Hexagonal CsAcS2 from first principles

The starting structure is a guess, made by putting other elements into another crystal's structure, and relaxing or resizing it with learned potentials.

How was it computed?
We optimised the atoms and lattice with plane-wave r2SCAN in our DFT code, keeping the symmetry. We then ran the hybrid HSE06 (our DFT code) on the result. For comparison we relaxed it with PBEsol (VASP).

Computing times, on virtual CPUs of a shared AMD EPYC server
Method | k-points | One run
r2SCAN (our DFT code) | 6×6×2 | 39 s on 1 CPU
PBEsol (VASP) | 6×6×2 | not given
r2SCAN (our DFT code, second run) | 6×6×2 | 27 s on 1 CPU
MVS (VASP) | 6×6×2 | not given
HSE06 (our DFT code) | 4×4×1 | 43 s on 2 CPUs
DD-r2SCANH (VASP) | 4×4×1 | not given
One run is the wall time to compute the 8-atom cell from scratch, at fixed geometry with those k-points, plus any analysis of its bands, orbitals and charges, which differs between methods. One run of DD-r2SCANH (VASP) leaves out the run for its permittivity.

Spin-orbit coupling is left out of the properties listed below, though the crystal holds Ac. The formation energy's elemental references include the S8 molecule.

Where are the atoms?
The crystal is hexagonal (P63/mmc). Its primitive cell in extended XYZ format, in Å:
8
Lattice="4.4735 0 0 -2.2367 3.8742 0 0 0 16.2463" pbc="T T T"
S 0 2.583 9.693
S 2.237 1.291 6.553
S 2.237 1.291 1.57
S 0 2.583 14.676
Cs 0 2.583 4.062
Cs 2.237 1.291 12.185
Ac 0 0 0
Ac 0 0 8.123

Cs has 6 S at 3.59 Å; Ac has 6 S at 3.02 Å.

What does the calculation predict?
Property | Method and value
Band gap (eV) | r2SCAN gives 3.17, HSE06 gives 3.70, PBEsol gives 2.61
Formation energy (eV/atom) | r2SCAN gives −2.200, PBEsol gives −1.896
Volume per atom (Å³) | r2SCAN gives 35.20, PBEsol gives 33.70
Mean static permittivity | r2SCAN gives 11.0, PBEsol gives 11.8
Bulk modulus (GPa) | PBEsol gives 37
Harmonic-mean electron mass (m_e) | r2SCAN gives 0.584, PBEsol gives 0.559

In r2SCAN the gap is nearly direct; the valence edge is mainly S p; the conduction edge is mainly Ac d.

What is known of its stability?
At 0 K, r2SCAN finds no imaginary vibration at the zone centre.